Relaxed surfaces of RbTiTe2 (R-3m)

Miller indices refer to the conventional cell with roughly a = 4.2 Å, c = 25.0 Å. A slab's termination, or an adsorbate's site, needn't be the most stable one. Unless it was free, the lattice is the bulk crystal's, which may come from another functional.

A (10-14) slab (4 Rb, 8 Te and 4 Ti atoms, net moment 4 μB), relaxed in r2SCAN+rVV10:
16
Lattice="4.1457 0 0 0 9.6586 0 0 0 25.788" pbc="T T F"
Rb 2.073 4.231 7.822
Te 0 7.306 7.821
Te 0 1.313 8.423
Ti 2.073 9.042 8.661
Rb 0 5.981 11.114
Ti 0 1.197 11.254
Te 2.073 8.892 11.334
Te 2.073 3.118 11.555
Te 0 1.202 14.233
Ti 2.073 3.124 14.534
Te 0 5.087 14.454
Rb 2.073 7.998 14.674
Ti 0 4.937 17.127
Te 2.073 3.007 17.365
Rb 0 0.09 17.966
Te 2.073 6.673 17.967

A (11-23) slab (12 Rb, 24 Te and 12 Ti atoms, net moment 12 μB), relaxed in r2SCAN+rVV10:
48
Lattice="8.7236 0 0 1.9702 14.2254 0 0 0 27.974" pbc="T T F"
Rb 5.062 13.823 6.496
Te 3.64 2.967 7.506
Te 4.487 11 8.415
Rb 9.049 3.664 9.089
Te 6.247 6.501 9.11
Te 7.499 13.543 9.142
Rb 9.739 10.753 9.384
Ti 4.254 1.571 9.54
Ti 5.193 8.85 9.757
Te 2.046 0.75 10.664
Te 2.922 8.063 10.798
Ti 5.337 12.358 10.906
Ti 4.508 5.831 11.209
Te 5.548 3.112 11.269
Te 6.755 9.991 11.568
Rb 8.57 7 11.797
Rb 7.625 0.164 11.903
Te 2.265 4.503 12.418
Te 3.126 11.641 12.561
Ti 3.394 1.971 13.019
Ti 4.413 9.181 12.972
Te 6.49 13.566 13.308
Te 5.582 6.58 13.534
Rb 7.74 3.709 13.828
Rb 8.722 10.926 14.146
Te 2.156 8.055 14.44
Te 1.248 1.069 14.666
Ti 3.325 5.453 15.002
Ti 4.345 12.663 14.955
Te 4.612 2.993 15.413
Te 5.473 10.131 15.556
Rb 6.866 0.245 16.071
Rb 7.892 7.634 16.178
Te 0.983 4.644 16.406
Te 2.191 11.523 16.705
Ti 3.231 8.803 16.765
Ti 2.402 2.276 17.068
Te 4.816 6.572 17.177
Te 5.692 13.885 17.31
Ti 2.545 5.784 18.217
Ti 3.484 13.064 18.434
Rb 6.723 3.881 18.59
Te 0.239 1.092 18.832
Te 1.491 8.134 18.864
Rb 7.413 10.971 18.886
Te 3.251 3.634 19.559
Te 4.099 11.667 20.468
Rb 2.676 0.812 21.478

A (10-11) slab (6 Rb, 12 Te and 6 Ti atoms, net moment 6 μB), relaxed in r2SCAN+rVV10:
24
Lattice="8.2915 0 0 -2.0729 8.4738 0 0 0 26.563" pbc="T T F"
Rb 4.128 0.428 8.54
Te 4.28 5.716 8.724
Te -0.154 5.8 8.791
Rb 8.245 0.053 9.487
Ti 2.077 5.199 9.872
Te 6.181 2.61 10.495
Te 2.053 2.704 10.591
Ti -0.297 4.453 11.387
Ti 4.363 4.424 11.475
Te 2.049 6.136 12.353
Te 6.179 6.261 12.464
Rb 2.073 0.507 13.281
Rb 6.219 0.507 13.281
Te 4.185 3.227 14.099
Te 0.024 3.351 14.21
Ti 6.001 5.064 15.088
Ti 2.37 5.035 15.176
Te 0.02 6.784 15.972
Te 4.183 6.878 16.068
Ti -0.004 4.289 16.691
Rb 4.192 0.962 17.076
Te 2.227 3.688 17.772
Te 6.084 3.772 17.839
Rb 0.018 0.586 18.023

A (1 0 -1 10) slab (5 Rb, 10 Te and 5 Ti atoms, net moment 5 μB), relaxed in r2SCAN+rVV10:
20
Lattice="4.1457 0 0 0 14.615 0 0 0 25.3233" pbc="T T F"
Rb 0 6.528 7.347
Te 0 3.201 8.122
Ti 2.073 1.582 9.147
Te 0 14.267 9.092
Te 2.073 6.234 10.058
Rb 2.073 11.487 10.15
Ti 0 4.372 10.745
Te 2.073 2.633 11.621
Te 0 9.115 11.942
Rb 0 0 12.662
Ti 2.073 7.307 12.662
Te 0 5.5 13.382
Te 2.073 11.982 13.702
Ti 0 10.243 14.578
Rb 2.073 3.128 15.173
Te 2.073 8.381 15.265
Te 0 0.348 16.231
Ti 2.073 13.033 16.176
Te 0 11.414 17.201
Rb 0 8.087 17.976
